Relaxed surfaces of MoNbO3F4Br (P-1)

Miller indices refer to the conventional cell with roughly a = 5.5 Å, b = 5.5 Å, c = 11.8 Å, alpha = 100.8°, beta = 82.7°, gamma = 91.3°. A slab's termination, or an adsorbate's site, needn't be the most stable one. Unless it was free, the lattice is the bulk crystal's, which may come from another functional.

A (001) slab (2 Br, 8 F, 2 Mo, 2 Nb and 6 O atoms), relaxed in r2SCAN+rVV10:
20
Lattice="5.576 0 0 -0.0797 5.6011 0 0 0 23.6472" pbc="T T F"
Br 5.446 2.897 7.387
F 2.529 0.169 7.967
O 4.033 4.555 9.743
Nb 2.746 0.509 9.795
F 1.156 1.645 9.829
O 3.969 1.778 9.756
Mo 5.333 3.401 9.761
O 1.148 4.401 9.799
F 2.604 0.137 11.633
F 5.356 2.922 11.555
F 5.395 0.154 12.014
F 2.563 2.97 12.093
O 1.195 1.491 13.848
F 1.188 4.247 13.818
O 3.887 1.337 13.904
Mo 2.587 2.491 13.886
O 3.951 4.113 13.891
Nb 5.173 5.382 13.853
F 5.47 0.122 15.68
Br 2.473 2.995 16.26

A (001) slab (2 Br, 8 F, 2 Mo, 2 Nb and 6 O atoms), relaxed in r2SCAN+rVV10:
20
Lattice="5.576 0 0 -0.0797 5.6011 0 0 0 25.6205" pbc="T T F"
F 4.195 2.935 7.507
F 1.02 0.395 7.616
O 2.362 4.098 9.101
O 2.703 1.286 9.272
Nb 3.841 2.634 9.313
Mo 1.159 5.337 9.323
O 5.277 4.431 9.382
F 5.484 1.603 9.567
F 3.78 3.119 11.125
Br 1.457 0.068 11.714
Br 5.291 2.878 13.907
F 2.889 5.428 14.495
F 1.264 1.343 16.054
O 1.391 4.116 16.238
Nb 2.907 0.312 16.307
O 4.045 1.66 16.348
Mo 5.509 3.21 16.297
O 4.306 4.449 16.519
F 0.152 2.55 18.005
F 2.553 0.011 18.113
